Relaxed point defects in TlSbO3 (R-3)

Each is one defect in a periodic cell, named by the atoms that it adds and removes. Nearby atoms may have rearranged, and its site needn't be the most stable one. Unless it was free, the lattice is the bulk crystal's, which may come from another functional.

O in place of one Tl atom (O37Sb12Tl11, charge -1), loosely relaxed in r2SCAN+rVV10:
60
Lattice="5.3224 -9.2186 0 -2.6612 -7.6822 7.0218 -7.9835 -1.5364 -7.0218" pbc="T T T"
O -4.314 -10.527 -4.591
O -1.678 -9.441 -4.61
O -6.973 -5.949 -4.55
O -7.351 -3.088 -4.612
O -4.697 -7.682 -4.535
O -4.352 -4.833 -4.544
Sb -2.667 -10.776 -3.494
Sb -5.344 -9.237 -3.452
Sb -0.014 -9.246 -3.522
Sb -7.984 -4.609 -3.462
Sb -5.333 -6.154 -3.413
Sb -2.71 -4.589 -3.433
O 1.67 -9.415 -2.471
O -3.702 -15.17 -2.404
O -3.252 -12.293 -2.366
O -6.419 -10.515 -2.406
O -1.025 -10.521 -2.384
O -3.687 -9.475 -2.362
O -0.605 -7.712 -2.367
O -1.022 -4.842 -2.396
O -3.244 -3.025 -2.355
O -5.953 -7.699 -2.318
O -3.683 -5.92 -2.31
O -6.363 -4.844 -2.326
Tl 2.638 -7.675 -0.969
Tl -8.049 -7.746 -0.879
Tl -0.013 -3.046 -0.945
Tl -0.068 -12.166 -0.657
Tl -2.639 -7.902 -0.721
Tl -4.404 -11.996 -0.018
Tl -7.956 -10.854 0.84
Tl -5.397 -6.087 0.809
Tl -5.431 -15.366 0.877
O -2.096 -12.276 0.925
Tl 2.717 -10.706 0.87
Tl 0.009 -6.085 0.893
O 0.991 -13.555 2.343
O -1.74 -12.525 2.333
O -1.617 -8.899 2.296
O -4.346 -7.887 2.341
O -2.088 -6.084 2.337
O -2.116 -15.373 2.365
O 3.677 -12.48 2.424
O -4.751 -10.804 2.387
O 0.638 -10.721 2.35
O -7.004 -9.03 2.386
O 1.042 -7.857 2.366
O -4.42 -13.647 2.454
Sb -0.028 -9.167 3.438
Sb -2.674 -7.665 3.416
Sb -2.758 -13.874 3.499
Sb 2.628 -13.795 3.503
Sb 0.033 -12.232 3.476
Sb -5.317 -9.236 3.453
O -1.071 -13.541 4.485
O -0.717 -10.724 4.51
O -3.662 -8.987 4.545
O 1.999 -15.369 4.563
O 1.6 -12.526 4.627
O -1.048 -7.86 4.569

O in place of one Tl atom (O37Sb12Tl11, charge -3), loosely relaxed in r2SCAN+rVV10:
60
Lattice="5.3224 -9.2186 0 -2.6612 -7.6822 7.0218 -7.9835 -1.5364 -7.0218" pbc="T T T"
O -1.629 -9.428 -4.756
O -7.387 -3.079 -4.753
O -4.324 -10.508 -4.731
O -4.761 -7.63 -4.679
O -6.987 -5.922 -4.656
O -4.325 -4.805 -4.603
Sb -2.659 -10.738 -3.621
Sb -5.319 -9.199 -3.571
Sb 0.012 -9.217 -3.607
Sb -8.006 -4.588 -3.575
Sb -5.347 -6.112 -3.493
Sb -2.692 -4.601 -3.426
O -3.35 -12.266 -2.555
O -0.977 -10.578 -2.576
O -3.637 -9.366 -2.561
O 1.667 -9.416 -2.484
O -3.669 -15.14 -2.428
O -6.31 -10.481 -2.411
O -5.989 -7.681 -2.441
O -0.59 -7.734 -2.427
O -3.725 -5.921 -2.377
O -6.406 -4.81 -2.423
O -1.009 -4.84 -2.363
O -3.255 -3.039 -2.335
Tl 2.648 -7.752 -0.892
Tl -7.965 -7.661 -0.877
Tl -0.02 -3.102 -0.878
Tl -0.73 -11.912 -0.301
Tl -2.571 -8.556 -0.29
Tl -4.56 -11.832 -0.222
O -2.621 -10.771 -0.124
Tl -5.386 -15.194 0.826
Tl -7.889 -10.804 0.806
Tl 2.559 -10.81 0.826
Tl -0.089 -6.174 0.83
Tl -5.207 -6.075 0.76
O -2.026 -15.336 2.338
O -6.921 -8.989 2.322
O -4.729 -10.797 2.418
O -1.6 -8.98 2.445
O -4.281 -7.903 2.42
O 1.008 -7.922 2.356
O -2.045 -6.142 2.433
O -1.687 -3.333 2.361
O 0.988 -13.651 2.454
O -4.348 -13.625 2.472
O -1.625 -12.547 2.468
O 0.655 -10.786 2.467
Sb -2.671 -13.844 3.532
Sb 2.641 -13.828 3.549
Sb -5.306 -9.251 3.496
Sb 0.027 -9.224 3.541
Sb -2.637 -7.704 3.532
Sb -0.013 -12.31 3.584
O -3.665 -8.999 4.647
O 2.068 -15.392 4.67
O -1.042 -13.618 4.71
O 1.623 -12.56 4.673
O -0.628 -10.744 4.671
O -0.989 -7.891 4.668

O in place of one Tl atom (O37Sb12Tl11, charge -2, atomic moments summing to 0.8 μB), loosely relaxed in r2SCAN+rVV10:
60
Lattice="5.3224 -9.2186 0 -2.6612 -7.6822 7.0218 -7.9835 -1.5364 -7.0218" pbc="T T T"
O -4.326 -10.54 -4.679
O -1.646 -9.44 -4.725
O -7.372 -3.101 -4.702
O -4.729 -7.661 -4.619
O -6.98 -5.953 -4.598
O -4.336 -4.832 -4.575
Sb -2.657 -10.761 -3.603
Sb 0.01 -9.215 -3.605
Sb -5.332 -9.223 -3.533
Sb -7.998 -4.611 -3.526
Sb -5.33 -6.142 -3.447
Sb -2.7 -4.602 -3.419
O -3.266 -12.274 -2.46
O -0.994 -10.533 -2.518
O -3.653 -9.425 -2.494
O 1.659 -9.409 -2.487
O -3.689 -15.152 -2.409
O -6.344 -10.508 -2.411
O -5.973 -7.704 -2.391
O -0.621 -7.728 -2.425
O -6.388 -4.828 -2.379
O -1.01 -4.829 -2.372
O -3.701 -5.933 -2.342
O -3.282 -3.036 -2.339
Tl -8.003 -7.707 -0.875
Tl 2.648 -7.725 -0.91
Tl -0.016 -3.082 -0.897
Tl -0.687 -12.041 -0.468
Tl -2.362 -8.5 -0.54
Tl -4.59 -11.745 -0.234
O -2.48 -10.643 -0.034
Tl -5.389 -15.217 0.845
Tl -7.924 -10.835 0.831
Tl -5.227 -6.115 0.806
Tl 2.583 -10.791 0.851
Tl -0.057 -6.128 0.888
O -2.048 -15.34 2.341
O -6.951 -9.003 2.333
O 0.992 -13.62 2.41
O -1.638 -12.56 2.418
O -4.753 -10.801 2.412
O 0.634 -10.774 2.421
O -1.598 -8.923 2.378
O -4.306 -7.901 2.396
O 1.021 -7.908 2.359
O -2.069 -6.117 2.398
O -1.669 -3.3 2.396
O -4.362 -13.623 2.47
Sb -2.679 -13.828 3.515
Sb 2.627 -13.814 3.539
Sb -0.029 -12.299 3.54
Sb -5.317 -9.248 3.49
Sb 0.002 -9.218 3.503
Sb -2.652 -7.69 3.494
O 2.043 -15.386 4.637
O 1.6 -12.542 4.648
O -0.669 -10.74 4.615
O -3.667 -9.003 4.61
O -1.011 -7.892 4.635
O -1.05 -13.616 4.674

O in place of one Sb atom (O37Sb11Tl12, charge +1), loosely relaxed in r2SCAN+rVV10:
60
Lattice="5.3224 -9.2186 0 -2.6612 -7.6822 7.0218 -7.9835 -1.5364 -7.0218" pbc="T T T"
O -4.273 -10.604 -4.668
O -1.747 -9.435 -4.688
O -4.681 -7.687 -4.625
O -6.975 -5.864 -4.588
O -4.318 -4.824 -4.603
O -7.311 -2.976 -4.604
Sb -0.145 -9.303 -3.565
O -2.696 -10.807 -3.503
Sb -5.195 -9.298 -3.498
Sb -5.331 -6.157 -3.496
Sb -2.654 -4.605 -3.521
Sb -7.955 -4.476 -3.488
O -3.653 -15.042 -2.38
O -3.341 -12.189 -2.394
O -6.294 -10.592 -2.383
O -1.078 -10.636 -2.436
O -3.588 -9.462 -2.378
O 1.536 -9.489 -2.435
O -5.888 -7.727 -2.396
O -0.685 -7.715 -2.425
O -3.654 -5.94 -2.413
O -6.309 -4.799 -2.363
O -0.996 -4.826 -2.425
O -3.288 -3.068 -2.421
Tl -5.28 -12.335 -0.962
Tl 0.014 -12.173 -1.035
Tl -2.691 -7.77 -1.007
Tl 2.652 -7.761 -0.916
Tl -7.945 -7.649 -0.925
Tl -0.044 -3.059 -0.945
Tl -2.623 -10.749 0.888
Tl -5.329 -6.067 0.92
Tl 0.031 -6.142 0.931
Tl -5.314 -15.42 1.033
Tl -8.098 -10.798 0.989
Tl 2.68 -10.752 1.022
O -7.007 -9.032 2.338
O -2.078 -15.414 2.391
O -4.312 -13.615 2.397
O 1.038 -13.605 2.426
O -1.637 -12.55 2.393
O 3.689 -12.463 2.418
O 0.626 -10.76 2.423
O -4.69 -10.742 2.388
O -1.63 -8.978 2.412
O 1.071 -7.907 2.447
O -4.323 -7.849 2.405
O -1.993 -6.125 2.423
Sb -2.661 -13.869 3.505
Sb 2.696 -13.803 3.526
Sb -0.01 -12.305 3.528
Sb -5.361 -9.193 3.467
Sb 0.022 -9.207 3.534
Sb -2.654 -7.668 3.52
O 2.07 -15.343 4.64
O -1.014 -13.649 4.62
O 1.647 -12.494 4.63
O -0.654 -10.76 4.623
O -3.709 -8.98 4.604
O -1.007 -7.904 4.644

O in place of one Sb atom (O37Sb11Tl12, charge -1, atomic moments summing to 1.6 μB), loosely relaxed in r2SCAN+rVV10:
60
Lattice="5.3224 -9.2186 0 -2.6612 -7.6822 7.0218 -7.9835 -1.5364 -7.0218" pbc="T T T"
Tl -3.279 -10.865 -5.555
O -7.279 -3.366 -5.08
O -1.656 -9.318 -5.036
O -4.22 -5.09 -4.805
O -6.945 -6.165 -4.695
O -4.639 -7.954 -4.446
O -4.739 -10.912 -3.986
Sb -0.186 -9.299 -3.808
Sb -7.875 -4.641 -3.764
Sb -5.283 -6.285 -3.581
Sb -2.645 -4.663 -3.638
Sb -5.431 -9.309 -3.171
O -2.424 -10.987 -2.85
O -6.206 -4.812 -2.661
O 1.382 -9.559 -2.552
O -0.778 -7.782 -2.614
O -3.361 -3.15 -2.553
O -1.027 -10.683 -2.506
O -3.637 -5.965 -2.481
O -1.037 -4.902 -2.492
O -3.639 -14.943 -2.428
O -2.716 -12.271 -2.357
O -6.011 -7.6 -2.293
O -6.648 -10.479 -2.077
O -4.036 -9.406 -1.782
Tl -5 -12.144 -1.113
Tl 2.494 -7.938 -0.982
Tl -2.699 -7.694 -1.004
Tl 0.072 -12.44 -0.91
Tl -8.102 -7.616 -0.839
Tl -0.282 -3.119 -0.815
Tl -7.844 -10.963 0.642
Tl -5.524 -15.116 0.752
Tl -2.516 -10.673 0.875
Tl -5.271 -6.101 0.874
Tl -0.076 -6.389 0.975
O -7.023 -9.062 2.197
O -1.985 -15.4 2.316
O -4.25 -13.612 2.263
O -4.711 -10.761 2.301
O -1.617 -3.315 2.292
O 0.988 -13.585 2.437
O -1.648 -12.548 2.379
O -4.399 -7.849 2.404
O 0.455 -10.681 2.48
O -1.782 -8.94 2.511
O -2.079 -6.129 2.473
O 0.861 -7.824 2.71
Sb -2.654 -13.894 3.433
Sb -5.442 -9.246 3.399
Sb 2.673 -13.718 3.499
Sb -0.045 -12.264 3.542
Sb -2.799 -7.618 3.601
Sb -0.17 -9.233 3.669
O -1.038 -13.695 4.594
O 1.644 -12.406 4.603
O 1.988 -15.237 4.671
O -0.81 -10.827 4.718
O -3.915 -8.913 4.652
O -1.246 -7.947 4.792

O in place of one Sb atom (O37Sb11Tl12, charge -3), loosely relaxed in r2SCAN+rVV10:
60
Lattice="5.3224 -9.2186 0 -2.6612 -7.6822 7.0218 -7.9835 -1.5364 -7.0218" pbc="T T T"
Tl -2.794 -8.196 -5.908
O -4.416 -10.07 -5.053
O -4.832 -7.454 -4.652
O -7.078 -5.646 -4.503
O -4.408 -4.684 -4.519
O -2.065 -12.169 -4.402
O -1.582 -9.874 -4.335
O -2.348 -10.889 -3.684
Sb -5.216 -9.164 -3.556
Sb -2.679 -4.594 -3.533
Sb -5.433 -6.037 -3.437
Sb -2.775 -13.694 -3.201
Sb 0.041 -9.361 -3.149
O -6.262 -10.623 -2.559
O 1.921 -9.325 -2.47
O -6.092 -7.63 -2.456
O -0.991 -4.841 -2.478
O -9.038 -6.067 -2.383
O -3.764 -9.12 -2.305
O -0.576 -7.667 -2.252
O -3.753 -5.803 -2.35
O -3.116 -3.04 -2.343
O -6.382 -4.781 -2.207
O -3.501 -12.52 -1.91
O -0.547 -10.444 -1.707
Tl 0.047 -3.101 -0.991
Tl -8.004 -7.789 -0.94
Tl 2.697 -7.585 -0.903
Tl -5.639 -12.453 -0.823
Tl -2.74 -7.485 -0.837
Tl 0.352 -12.395 -0.651
Tl -2.73 -10.671 -0.54
Tl -5.552 -6.196 0.914
Tl -8.06 -10.661 1.005
Tl 2.898 -10.533 0.962
Tl 0.155 -5.995 0.952
O -1.657 -12.74 2.238
O 1.025 -13.68 2.333
O -4.73 -10.796 2.326
O 0.647 -10.814 2.275
O -1.563 -8.97 2.258
O -4.254 -7.93 2.295
O -1.994 -6.104 2.316
O 0.989 -7.788 2.403
O -2.275 -15.597 2.457
O -4.447 -13.74 2.46
O 3.625 -12.371 2.578
O -6.99 -9.092 2.589
Sb -0.059 -12.346 3.366
Sb 0.063 -9.226 3.371
Sb -2.579 -7.709 3.374
Sb -2.722 -13.928 3.456
Sb 2.654 -13.851 3.487
Sb -5.22 -9.241 3.457
O 2.058 -15.445 4.53
O -1.058 -13.623 4.535
O -0.633 -10.78 4.468
O -3.536 -9.053 4.493
O -0.971 -7.95 4.543
O 1.529 -12.619 4.58

O in place of one Sb atom (O37Sb11Tl12, charge -5), loosely relaxed in r2SCAN+rVV10:
60
Lattice="5.3224 -9.2186 0 -2.6612 -7.6822 7.0218 -7.9835 -1.5364 -7.0218" pbc="T T T"
Tl -2.927 -8.387 -6.008
O -7.953 -3.25 -5.763
O -1.244 -9.598 -5.011
O -4.361 -10.152 -4.807
O -4.849 -7.484 -4.599
O -4.433 -4.697 -4.567
O -2.18 -12.181 -4.386
O -7.16 -5.791 -4.404
Sb -0.022 -9.377 -3.577
Sb -2.686 -4.616 -3.612
Sb -5.185 -9.133 -3.42
Sb -5.45 -6.026 -3.432
Sb -2.806 -13.65 -3.198
O 1.77 -9.397 -2.543
O -0.652 -7.764 -2.503
O -1.092 -4.959 -2.458
O -3.743 -5.813 -2.398
O -3.159 -3.064 -2.419
O -0.695 -10.635 -2.289
O -6.237 -10.523 -2.326
O -6.021 -7.591 -2.348
O -3.738 -15.204 -2.244
O -3.682 -9.049 -2.231
O -6.375 -4.734 -2.224
O -3.487 -12.476 -1.86
Tl 2.453 -7.744 -0.9
Tl -2.587 -7.382 -0.902
Tl -0.087 -3.226 -0.87
Tl 0.304 -12.223 -0.807
Tl -2.576 -10.599 -0.745
Tl -7.902 -7.564 -0.708
Tl -5.547 -12.41 -0.597
Tl -8.235 -10.449 0.842
Tl -5.277 -6.096 0.941
Tl 2.938 -10.5 1.02
Tl 0.105 -6.057 1.101
O -4.383 -13.693 2.334
O -6.784 -9.025 2.319
O -1.917 -15.381 2.409
O -1.65 -12.527 2.408
O -4.612 -10.797 2.358
O -4.165 -7.889 2.389
O 0.679 -10.756 2.549
O -1.526 -8.938 2.486
O -2.015 -6.066 2.512
O 0.967 -13.645 2.555
O 1.004 -7.784 2.58
O 3.514 -12.378 2.697
Sb -2.699 -13.896 3.421
Sb -5.208 -9.234 3.446
Sb -0.081 -12.272 3.587
Sb 0.085 -9.174 3.622
Sb -2.572 -7.679 3.569
Sb 2.607 -13.817 3.685
O -3.597 -9.026 4.62
O 2.008 -15.426 4.71
O -1.142 -13.567 4.683
O -0.618 -10.713 4.734
O 1.493 -12.594 4.802
O -0.971 -7.867 4.757

O in place of one Sb atom (O37Sb11Tl12, charge -2, atomic moments summing to 0.7 μB), loosely relaxed in r2SCAN+rVV10:
60
Lattice="5.3224 -9.2186 0 -2.6612 -7.6822 7.0218 -7.9835 -1.5364 -7.0218" pbc="T T T"
Tl -3.329 -10.848 -5.483
O -1.649 -9.31 -5.065
O -7.283 -3.364 -5.115
O -4.215 -5.113 -4.772
O -6.911 -6.136 -4.682
O -4.596 -7.972 -4.315
O -4.76 -10.907 -3.907
Sb -0.175 -9.299 -3.84
Sb -7.86 -4.618 -3.767
Sb -2.642 -4.685 -3.609
Sb -5.282 -6.289 -3.521
Sb -5.431 -9.315 -3.026
O -2.41 -10.969 -2.902
O -0.981 -10.687 -2.557
O 1.41 -9.556 -2.593
O -0.749 -7.796 -2.636
O -6.196 -4.779 -2.647
O -3.339 -3.14 -2.551
O -3.634 -14.945 -2.451
O -1.01 -4.905 -2.501
O -2.721 -12.255 -2.389
O -3.642 -5.949 -2.421
O -6.112 -7.561 -2.274
O -6.725 -10.51 -2.029
O -4.241 -9.438 -1.529
Tl -4.943 -12.048 -1.068
Tl 2.516 -7.954 -1.016
Tl 0.072 -12.396 -0.929
Tl -2.697 -7.791 -0.882
Tl -8.172 -7.628 -0.838
Tl -0.279 -3.096 -0.834
Tl -7.832 -10.997 0.643
Tl -5.59 -15.105 0.782
Tl -5.283 -6.102 0.799
Tl -2.531 -10.692 0.854
Tl 0.019 -6.388 0.973
O -7.01 -9.067 2.162
O -1.973 -15.404 2.275
O -4.26 -13.632 2.272
O -4.715 -10.791 2.296
O -1.601 -3.294 2.275
O 1.004 -13.573 2.393
O -1.642 -12.574 2.355
O -4.389 -7.858 2.357
O -2.066 -6.112 2.441
O 0.449 -10.682 2.451
O -1.767 -8.929 2.473
O 0.894 -7.823 2.756
Sb -2.646 -13.916 3.417
Sb -5.429 -9.253 3.362
Sb 2.682 -13.7 3.468
Sb -0.037 -12.27 3.512
Sb -2.792 -7.606 3.553
Sb -0.17 -9.234 3.65
O 1.987 -15.23 4.629
O -1.017 -13.711 4.563
O 1.646 -12.4 4.575
O -3.902 -8.908 4.607
O -0.844 -10.841 4.669
O -1.268 -7.95 4.767

O in place of one Sb atom (O37Sb11Tl12, charge -4, atomic moments summing to 0.9 μB), loosely relaxed in r2SCAN+rVV10:
60
Lattice="5.3224 -9.2186 0 -2.6612 -7.6822 7.0218 -7.9835 -1.5364 -7.0218" pbc="T T T"
Tl -2.944 -8.387 -6.01
O -8.004 -3.218 -5.71
O -1.291 -9.601 -5
O -4.384 -10.213 -4.705
O -4.835 -7.51 -4.55
O -4.427 -4.706 -4.566
O -7.439 -3.031 -4.455
O -7.148 -5.785 -4.384
Sb -0.041 -9.367 -3.595
Sb -2.671 -4.613 -3.621
Sb -5.205 -9.137 -3.35
Sb -5.424 -6.026 -3.413
Sb -2.803 -13.711 -3.15
O 1.758 -9.408 -2.576
O -0.657 -7.754 -2.517
O -1.053 -4.915 -2.478
O -3.716 -5.805 -2.388
O -3.157 -3.054 -2.447
O -0.698 -10.645 -2.317
O -6.288 -10.513 -2.27
O -6.03 -7.56 -2.314
O -3.765 -15.209 -2.204
O -6.357 -4.706 -2.224
O -3.725 -9.056 -2.136
O -3.472 -12.429 -1.929
Tl 2.435 -7.766 -0.94
Tl -2.579 -7.379 -0.868
Tl -0.106 -3.201 -0.944
Tl 0.339 -12.169 -0.824
Tl -2.552 -10.601 -0.706
Tl -7.923 -7.586 -0.693
Tl -5.486 -12.454 -0.604
Tl -8.051 -10.488 0.825
Tl -5.292 -6.068 0.911
Tl 0.129 -6.064 1.104
Tl 2.835 -10.482 1.159
O -4.383 -13.693 2.334
O -4.637 -10.798 2.318
O -6.797 -9.016 2.283
O -1.935 -15.387 2.378
O -1.636 -12.537 2.385
O -4.169 -7.878 2.364
O 0.99 -13.618 2.516
O -1.519 -8.923 2.47
O -1.992 -6.057 2.522
O 0.707 -10.732 2.559
O 1.004 -7.772 2.616
O 3.544 -12.381 2.715
Sb -2.693 -13.896 3.401
Sb -5.211 -9.23 3.402
Sb -0.074 -12.277 3.565
Sb 0.061 -9.163 3.638
Sb -2.58 -7.675 3.55
Sb 2.594 -13.824 3.68
O -1.122 -13.594 4.648
O -3.606 -9.036 4.586
O 1.977 -15.428 4.685
O -0.664 -10.731 4.697
O 1.493 -12.587 4.786
O -1.007 -7.878 4.769

Tl in place of one O atom (O35Sb12Tl13, charge +1), loosely relaxed in r2SCAN+rVV10:
60
Lattice="5.3224 -9.2186 0 -2.6612 -7.6822 7.0218 -7.9835 -1.5364 -7.0218" pbc="T T T"
O -1.7 -9.424 -4.941
O -7.414 -3.103 -4.851
O -4.394 -10.574 -4.775
O -4.765 -7.695 -4.779
O -6.982 -5.918 -4.719
O -4.26 -4.857 -4.69
Sb -2.68 -10.716 -3.801
Sb -5.367 -9.225 -3.65
Sb -5.328 -6.162 -3.632
Sb -7.972 -4.58 -3.618
Sb -0.144 -9.361 -3.512
Sb -2.652 -4.633 -3.512
O -3.663 -9.41 -2.624
O -3.665 -15.066 -2.454
O -3.17 -12.2 -2.533
O -6.323 -10.543 -2.493
O -5.95 -7.695 -2.51
O -6.319 -4.813 -2.539
O 1.579 -9.504 -2.354
O -3.739 -5.922 -2.429
O -1.023 -4.861 -2.372
O -3.293 -3.115 -2.387
O -0.699 -7.725 -2.31
Tl -5.233 -12.283 -0.994
Tl -7.992 -7.664 -0.921
Tl -2.954 -7.708 -0.941
Tl 2.799 -7.687 -0.911
Tl 0.03 -3.074 -0.886
Tl 0.078 -12.661 -0.835
Tl -0.039 -9.208 -0.033
Tl -5.331 -15.224 0.753
Tl 2.707 -10.881 0.793
Tl -7.865 -10.738 0.772
Tl -0.103 -5.981 0.812
Tl -2.754 -10.903 0.947
Tl -5.455 -6.228 0.992
O 0.543 -10.791 2.348
O 0.933 -7.951 2.308
O -1.651 -3.323 2.318
O -4.306 -13.655 2.442
O 0.996 -13.65 2.394
O -1.674 -12.617 2.423
O -4.677 -10.762 2.435
O -6.939 -9.034 2.376
O -1.695 -9.049 2.414
O -4.339 -7.887 2.446
O -2.049 -6.166 2.388
O -2.092 -15.472 2.502
Sb 2.669 -13.827 3.479
Sb -0.027 -12.335 3.506
Sb -0.027 -9.257 3.511
Sb -5.35 -9.229 3.542
Sb -2.674 -7.691 3.522
Sb -2.683 -13.914 3.586
O 2.097 -15.347 4.643
O 1.657 -12.494 4.565
O -0.613 -10.79 4.629
O -1.015 -7.923 4.607
O -1.009 -13.643 4.66
O -3.702 -8.978 4.656

Tl in place of one O atom (O35Sb12Tl13, charge +3), loosely relaxed in r2SCAN+rVV10:
60
Lattice="5.3224 -9.2186 0 -2.6612 -7.6822 7.0218 -7.9835 -1.5364 -7.0218" pbc="T T T"
O -4.486 -10.549 -4.834
O -4.76 -7.706 -4.758
O -7.465 -3.13 -4.766
O -6.99 -5.933 -4.677
O -4.279 -4.853 -4.692
O -1.536 -9.645 -4.393
Sb -2.913 -10.86 -3.767
Sb 0.192 -9.082 -3.713
Sb -5.434 -9.194 -3.63
Sb -5.318 -6.163 -3.621
Sb -7.971 -4.652 -3.526
Sb -2.677 -4.637 -3.52
O -3.708 -9.488 -2.61
O -5.941 -7.674 -2.477
O -0.587 -7.729 -2.515
O -3.705 -5.964 -2.458
O -6.298 -4.83 -2.494
O -3.671 -15.113 -2.365
O -3.132 -12.242 -2.406
O -6.334 -10.511 -2.445
O -1.045 -4.86 -2.387
O -3.331 -3.126 -2.384
O 1.528 -9.529 -2.349
Tl -2.811 -7.725 -1.026
Tl -5.322 -12.266 -0.892
Tl -7.907 -7.666 -0.865
Tl 2.736 -7.595 -0.852
Tl 0.026 -3.108 -0.858
Tl 0.002 -12.607 -0.802
Tl -0.012 -9.198 0.162
Tl -5.293 -15.283 0.822
Tl 2.68 -11.014 0.776
Tl -7.96 -10.778 0.777
Tl -0.195 -5.948 0.842
Tl -2.806 -10.792 0.917
Tl -5.102 -6.171 0.889
O -1.988 -15.244 2.241
O -4.295 -13.596 2.374
O 1.026 -13.568 2.41
O -1.649 -12.435 2.408
O -4.691 -10.765 2.438
O 0.575 -10.705 2.406
O -6.916 -9.015 2.375
O 0.863 -7.895 2.367
O -2.103 -6.151 2.448
O -1.654 -3.305 2.428
O -1.72 -9.024 2.49
O -4.364 -7.877 2.519
Sb -2.655 -13.757 3.478
Sb 0.005 -12.267 3.523
Sb 2.649 -13.819 3.561
Sb -5.311 -9.274 3.579
Sb -0.059 -9.218 3.594
Sb -2.697 -7.669 3.602
O -1.014 -13.623 4.589
O 1.643 -12.49 4.646
O 2.043 -15.332 4.709
O -0.595 -10.77 4.699
O -3.722 -8.98 4.726
O -1.043 -7.893 4.695

Tl in place of one O atom (O35Sb12Tl13, charge -1), loosely relaxed in r2SCAN+rVV10:
60
Lattice="5.3224 -9.2186 0 -2.6612 -7.6822 7.0218 -7.9835 -1.5364 -7.0218" pbc="T T T"
O -7.022 -5.903 -4.657
O -1.679 -9.463 -4.569
O -4.383 -4.777 -4.612
O -7.594 -3.101 -4.649
O -4.697 -7.623 -4.535
O -4.262 -10.476 -4.38
Sb -8.137 -4.632 -3.553
Sb -5.417 -6.083 -3.515
Sb -2.734 -4.545 -3.518
Sb -0.028 -9.272 -3.398
Sb -5.319 -9.152 -3.386
Sb -2.652 -10.79 -3.182
O -9.057 -6.1 -2.573
O 2.05 -9.257 -2.465
O -3.326 -2.96 -2.463
O -3.661 -12.532 -2.396
O -6.37 -10.518 -2.355
O -6.091 -7.591 -2.395
O -6.466 -4.773 -2.439
O -1.077 -4.696 -2.407
O -3.832 -5.726 -2.307
O -3.816 -9.264 -2.158
O -0.668 -7.512 -2.177
Tl 2.92 -7.532 -0.98
Tl -5.528 -12.467 -0.858
Tl -8.143 -7.743 -0.941
Tl 0.09 -3.057 -0.936
Tl 0.187 -12.712 -0.803
Tl -2.823 -7.484 -0.803
Tl 0.232 -9.312 -0.287
Tl -2.798 -10.839 0.816
Tl 0.091 -6.051 0.82
Tl -5.625 -6.367 0.933
Tl -5.262 -15.476 1.029
Tl -8.142 -10.589 0.98
Tl 3.103 -10.565 0.98
O -1.501 -9.068 2.232
O -4.176 -8.001 2.192
O -2.035 -6.211 2.206
O -1.732 -3.406 2.245
O 0.902 -13.731 2.309
O -4.744 -10.773 2.325
O 0.704 -10.829 2.326
O -6.833 -8.842 2.29
O -1.726 -12.531 2.396
O 1.108 -7.926 2.375
O -2.153 -15.343 2.53
O -4.411 -13.636 2.509
Sb 2.606 -13.937 3.346
Sb -2.567 -7.771 3.322
Sb -0.028 -12.345 3.423
Sb 0.096 -9.27 3.44
Sb -5.251 -9.158 3.426
Sb -2.742 -13.801 3.613
O -3.505 -9.142 4.403
O 1.605 -12.663 4.517
O -0.565 -10.783 4.547
O -0.967 -7.935 4.471
O -3.243 -6.273 4.457
O -1.047 -13.541 4.644

Tl in place of one O atom (O35Sb12Tl13, charge -3, atomic moments summing to 0.9 μB), loosely relaxed in r2SCAN+rVV10:
60
Lattice="5.3224 -9.2186 0 -2.6612 -7.6822 7.0218 -7.9835 -1.5364 -7.0218" pbc="T T T"
O -4.405 -4.775 -4.668
O -1.737 -9.419 -4.645
O -7.022 -5.943 -4.64
O -7.536 -3.118 -4.626
O -4.713 -7.653 -4.549
O -4.3 -10.518 -4.351
Sb -2.738 -4.525 -3.585
Sb -5.392 -6.086 -3.524
Sb -8.098 -4.645 -3.534
Sb -5.323 -9.155 -3.358
Sb -0.072 -9.197 -3.428
Sb -2.622 -10.774 -3.211
O 2.02 -9.213 -2.55
O -9.025 -6.103 -2.523
O -1.053 -4.627 -2.516
O -3.348 -2.97 -2.491
O -3.603 -12.539 -2.364
O -6.061 -7.578 -2.373
O -3.736 -5.813 -2.432
O -6.414 -4.772 -2.43
O -6.37 -10.501 -2.282
O -0.756 -7.415 -2.327
O -3.808 -9.259 -2.155
Tl -8.099 -7.734 -0.897
Tl 2.784 -7.628 -0.917
Tl 0.03 -3.091 -0.893
Tl -5.456 -12.466 -0.814
Tl 0.299 -12.634 -0.66
Tl -2.741 -7.537 -0.749
Tl 0.035 -9.469 -0.231
Tl -2.79 -10.835 0.687
Tl 0.052 -6.159 0.742
Tl -5.534 -6.328 0.83
Tl 3.069 -10.534 0.868
Tl -5.305 -15.465 0.964
Tl -8.148 -10.601 0.953
O -4.164 -7.987 2.21
O -4.794 -10.728 2.275
O -1.522 -9.115 2.347
O -6.898 -8.86 2.272
O -1.995 -6.236 2.281
O -1.724 -3.405 2.304
O -2.162 -15.308 2.436
O 0.935 -13.738 2.361
O -4.378 -13.532 2.362
O -1.649 -12.486 2.359
O 0.753 -10.813 2.42
O 1.064 -7.898 2.478
Sb 2.631 -13.952 3.399
Sb -5.299 -9.143 3.393
Sb -2.584 -7.788 3.386
Sb -2.739 -13.744 3.502
Sb 0.01 -12.343 3.468
Sb 0.086 -9.28 3.523
O -3.568 -9.141 4.438
O -3.248 -6.278 4.509
O -1.062 -13.562 4.607
O 1.635 -12.666 4.568
O -0.556 -10.807 4.623
O -0.995 -7.964 4.567
